Relaxed surfaces of LaInO (P4/nmm)

Miller indices refer to the conventional cell with roughly a = 4.1 Å, c = 8.6 Å. A slab's termination, or an adsorbate's site, needn't be the most stable one. Unless it was free, the lattice is the bulk crystal's, which may come from another functional.

A (001) slab (2 In, 2 La and 2 O atoms), relaxed in r2SCAN with the first 2 atoms held:
6
Lattice="4.0889 0 0 0 4.0889 0 0 0 21.7757" pbc="T T F"
In 1.022 1.022 6.713
In 3.067 3.067 7.868
La 1.022 1.022 10.261
O 3.067 1.022 11.57
O 1.022 3.067 11.57
La 3.067 3.067 12.66

A (001) slab with CO added as an adsorbate (1 C, 8 In, 8 La and 9 O atoms), relaxed in r2SCAN with the first 8 atoms held:
26
Lattice="8.1778 0 0 0 8.1778 0 0 0 21.7757" pbc="T T F"
In 1.022 1.022 6.713
In 5.111 1.022 6.713
In 1.022 5.111 6.713
In 5.111 5.111 6.713
In 3.067 3.067 7.868
In 7.156 3.067 7.868
In 3.067 7.156 7.868
In 7.156 7.156 7.868
La 5.122 1.041 10.208
La 0.992 1.022 10.342
La 5.103 5.089 10.343
La 1.032 5.13 10.573
O 3.05 1.049 11.357
O 5.129 7.147 11.357
O 7.129 1.056 11.516
O 5.136 3.049 11.518
O 3.108 5.069 11.716
O 0.972 7.206 11.715
O 1.049 3.038 11.778
O 7.118 5.146 11.779
La 3.18 7.278 12.724
La 3.222 2.865 12.794
La 7.109 3.028 12.79
La 6.944 7.322 12.795
C 4.758 0.674 13.849
O 5.645 1.555 14.117

A (001) slab with CO added as an adsorbate (1 C, 8 In, 8 La and 9 O atoms), relaxed in r2SCAN with the first 8 atoms held:
26
Lattice="8.1778 0 0 0 8.1778 0 0 0 21.7757" pbc="T T F"
In 1.022 1.022 6.713
In 5.111 1.022 6.713
In 1.022 5.111 6.713
In 5.111 5.111 6.713
In 3.067 3.067 7.868
In 7.156 3.067 7.868
In 3.067 7.156 7.868
In 7.156 7.156 7.868
La 1.019 1.022 10.216
La 1.035 5.111 10.311
La 5.086 1.022 10.377
La 5.072 5.111 10.703
O 3.048 1.022 11.418
O 7.139 1.022 11.429
O 1.001 3.095 11.359
O 1.001 7.128 11.359
O 5.095 3.004 11.838
O 3.003 5.111 11.806
O 7.197 5.111 11.827
O 5.095 7.218 11.838
La 2.844 2.884 12.833
La 7.34 2.913 12.751
La 2.844 7.338 12.833
La 7.34 7.309 12.751
C 1.08 1.022 13.775
O 2.338 1.022 14.293
